Relaxed structures from a DFT study of S on Ti's site at the I2 stacking fault on (0001) in Ti (P63/mmc)

They can include metastable forms and reference structures, such as a clean host or a free molecule. Learned potentials proposed many of the starting structures, and made any amorphous part.

A guest at one site (STi119), relaxed in r2SCAN:
120
Lattice="8.8077 -5.0851 0 0 10.1703 0 -1.468 -0.8475 23.2781" pbc="T T T"
Ti 4.409 -0.776 2.206
Ti 0.07 1.649 2.207
Ti 4.33 4.19 2.207
Ti 0.002 6.775 2.227
Ti 5.868 -3.39 2.33
Ti 7.358 -0.854 2.284
Ti 1.461 -0.779 2.347
S 2.942 1.7 2.27
Ti 5.8 1.654 2.346
Ti 1.527 4.206 2.347
Ti 7.325 4.231 2.284
Ti 2.94 6.8 2.285
Ti 7.433 -2.56 4.564
Ti 4.372 -2.453 4.572
Ti 5.907 -0.083 4.606
Ti -0.09 0.011 4.609
Ti 3.036 0.066 4.553
Ti 1.476 2.425 4.556
Ti 7.342 2.526 4.571
Ti 4.299 2.597 4.563
Ti 5.808 5.013 4.565
Ti 0.011 5.095 4.58
Ti 2.99 5.158 4.605
Ti 1.453 7.632 4.575
Ti 5.874 -3.391 6.864
Ti 7.344 -0.857 6.922
Ti 1.485 -0.827 6.87
Ti 4.388 -0.844 6.926
Ti 0.005 1.709 6.926
Ti 2.931 1.691 6.91
Ti 5.849 1.696 6.871
Ti 1.482 4.212 6.872
Ti 4.408 4.231 6.927
Ti 7.327 4.23 6.921
Ti -0.002 6.784 6.9
Ti 2.933 6.787 6.923
Ti 4.407 -2.556 9.249
Ti 4.406 2.535 9.249
Ti 7.331 2.531 9.244
Ti 0.005 5.085 9.241
Ti 1.468 7.638 9.243
Ti 7.321 -2.545 9.252
Ti 0.005 -0.001 9.255
Ti 2.923 -0.006 9.252
Ti 5.871 0.011 9.257
Ti 1.475 2.555 9.252
Ti 2.926 5.074 9.259
Ti 5.884 5.1 9.252
Ti 7.34 -4.236 11.622
Ti 2.934 -1.697 11.619
Ti 5.871 -1.697 11.604
Ti 1.468 0.845 11.608
Ti 4.407 0.85 11.605
Ti 7.34 0.846 11.616
Ti 0.002 3.395 11.598
Ti 2.936 3.39 11.626
Ti 5.875 3.388 11.602
Ti 1.469 5.932 11.598
Ti 4.407 5.934 11.603
Ti 0.001 8.477 11.595
Ti 5.853 -3.383 13.957
Ti 7.343 -0.868 13.952
Ti 1.45 -0.842 13.954
Ti 4.42 -0.836 13.951
Ti 0.018 1.711 13.953
Ti 2.942 1.674 13.956
Ti 5.856 1.703 13.954
Ti 1.448 4.246 13.952
Ti 7.347 4.217 13.95
Ti 4.424 4.251 13.954
Ti 0.019 6.793 13.95
Ti 2.941 6.758 13.952
Ti 7.343 -4.239 16.271
Ti 2.939 -1.699 16.27
Ti 5.873 -1.696 16.298
Ti 1.47 0.848 16.294
Ti 4.406 0.845 16.306
Ti 7.344 0.846 16.27
Ti 0 3.39 16.305
Ti 2.941 3.389 16.271
Ti 5.873 3.394 16.298
Ti 1.473 5.934 16.297
Ti 4.404 5.932 16.311
Ti -0.001 8.472 16.305
Ti 5.907 -3.409 18.618
Ti 1.504 -0.859 18.611
Ti 4.378 -0.87 18.61
Ti 7.332 -0.813 18.613
Ti -0.023 1.669 18.614
Ti 2.929 1.728 18.615
Ti 5.91 1.684 18.609
Ti 1.501 4.223 18.607
Ti 4.374 4.216 18.621
Ti 7.338 4.27 18.612
Ti -0.024 6.753 18.611
Ti 2.937 6.816 18.622
Ti 5.883 -1.706 20.916
Ti 1.468 0.842 20.926
Ti 4.407 0.856 20.904
Ti -0.001 3.381 20.905
Ti 5.861 3.38 20.917
Ti 1.469 5.941 20.915
Ti 4.41 5.931 20.932
Ti 0.016 8.472 20.905
Ti 7.369 -4.237 21.003
Ti 2.922 -1.668 21.002
Ti 7.341 0.849 21.004
Ti 2.922 3.369 21.002
Ti 4.51 -0.832 23.225
Ti 7.304 4.138 23.223
Ti 1.403 4.32 23.228
Ti 2.952 -3.397 23.251
Ti 5.862 -3.401 23.259
Ti 1.347 -0.775 23.274
Ti 2.938 1.553 23.264
Ti 5.771 1.683 23.264
Ti 0.127 1.766 23.271
Ti -1.407 4.153 23.257
Ti 4.402 4.252 23.257
Ti 0.045 6.872 23.26

A guest at one site (STi119), relaxed in r2SCAN:
120
Lattice="8.8077 -5.0851 0 0 10.1703 0 -1.468 -0.8475 23.2781" pbc="T T T"
Ti 1.306 -0.753 1.791
Ti 5.918 1.7 2.16
Ti 1.487 4.199 2.161
Ti 5.801 -3.346 2.293
Ti 4.385 -0.856 2.316
Ti 7.33 -0.886 2.312
Ti -0.058 1.706 2.302
Ti 2.921 1.691 2.282
Ti 4.432 4.268 2.311
Ti 7.303 4.28 2.305
Ti -0.004 6.796 2.281
Ti 2.936 6.801 2.316
Ti 0.061 -0.034 4.467
Ti 2.884 -0.03 4.528
Ti 1.469 7.689 4.527
Ti 4.423 -2.553 4.623
Ti 7.323 -2.568 4.6
Ti 5.867 0.033 4.565
Ti 4.436 2.511 4.551
Ti 7.304 2.521 4.565
Ti 1.467 2.585 4.563
Ti 0.044 5.075 4.552
Ti 2.905 5.072 4.565
Ti 5.885 5.114 4.599
Ti 5.867 -3.387 6.95
Ti 1.475 -0.851 6.873
Ti 4.399 -0.837 6.914
Ti 7.343 -0.84 6.903
Ti 0.005 1.678 6.902
Ti 2.939 1.689 6.897
Ti 5.875 1.702 6.917
Ti 1.463 4.232 6.916
Ti 4.399 4.231 6.903
Ti 7.356 4.241 6.902
Ti 0.008 6.782 6.898
Ti 2.923 6.78 6.914
Ti -0.003 -0.002 9.238
Ti 2.94 0.003 9.244
Ti 1.465 7.63 9.245
Ti 4.4 -2.543 9.267
Ti 7.351 -2.537 9.256
Ti 5.873 -0.006 9.251
Ti 1.467 2.543 9.251
Ti 4.396 2.538 9.251
Ti 7.346 2.544 9.253
Ti -0.003 5.088 9.251
Ti 2.947 5.088 9.25
Ti 5.868 5.078 9.255
Ti 7.345 -4.24 11.604
Ti 2.938 -1.692 11.604
Ti 5.875 -1.691 11.609
Ti 4.405 0.846 11.62
Ti 7.343 0.848 11.603
Ti 1.468 0.852 11.599
Ti 0.003 3.391 11.621
Ti 2.939 3.391 11.605
Ti 5.875 3.39 11.606
Ti 1.47 5.936 11.601
Ti 4.405 5.932 11.619
Ti 0.001 8.477 11.622
Ti 2.918 6.793 13.946
Ti 5.897 -3.378 13.955
Ti 4.407 -0.865 13.959
Ti 1.477 -0.836 13.96
Ti 7.329 -0.831 13.959
Ti 0.004 1.68 13.955
Ti 2.918 1.7 13.955
Ti 5.889 1.703 13.956
Ti 1.487 4.249 13.957
Ti 4.407 4.214 13.955
Ti 7.328 4.246 13.964
Ti -0.001 6.771 13.961
Ti 4.401 5.937 16.239
Ti 7.346 -4.256 16.307
Ti 2.931 -1.681 16.294
Ti 5.878 -1.687 16.305
Ti 1.473 0.843 16.312
Ti 4.408 0.858 16.277
Ti 7.348 0.851 16.312
Ti -0.004 3.386 16.276
Ti 2.933 3.385 16.303
Ti 5.893 3.396 16.308
Ti 1.456 5.933 16.294
Ti 0.007 8.475 16.323
Ti 5.853 -3.418 18.583
Ti 7.387 -0.858 18.631
Ti 4.401 -0.81 18.617
Ti -0.001 1.74 18.617
Ti 2.971 1.664 18.631
Ti 5.836 1.676 18.619
Ti 1.436 4.224 18.618
Ti 4.419 4.271 18.582
Ti 2.959 6.769 18.56
Ti 1.419 -0.878 18.653
Ti 7.403 4.204 18.714
Ti 0.004 6.842 18.653
Ti 7.282 -4.224 20.887
Ti 2.92 -1.704 20.876
Ti 5.861 -1.733 20.878
Ti 1.453 0.844 20.91
Ti 7.339 0.865 20.91
Ti 2.967 3.422 20.88
Ti 5.833 3.44 20.887
Ti 1.469 5.954 20.875
Ti 4.333 5.975 20.9
Ti 4.45 0.852 21.03
Ti 0.021 3.351 21.03
Ti -0.166 8.572 21.397
S 7.03 -5.752 23.234
Ti 5.886 -3.435 23.231
Ti 4.486 -0.946 23.232
Ti 7.269 -0.867 23.23
Ti 1.755 -0.835 23.23
Ti -0.008 1.383 23.231
Ti 2.921 1.768 23.231
Ti 6.141 1.863 23.231
Ti 1.596 4.218 23.231
Ti 4.455 4.252 23.234
Ti 0.135 6.527 23.231
Ti 2.941 6.778 23.233
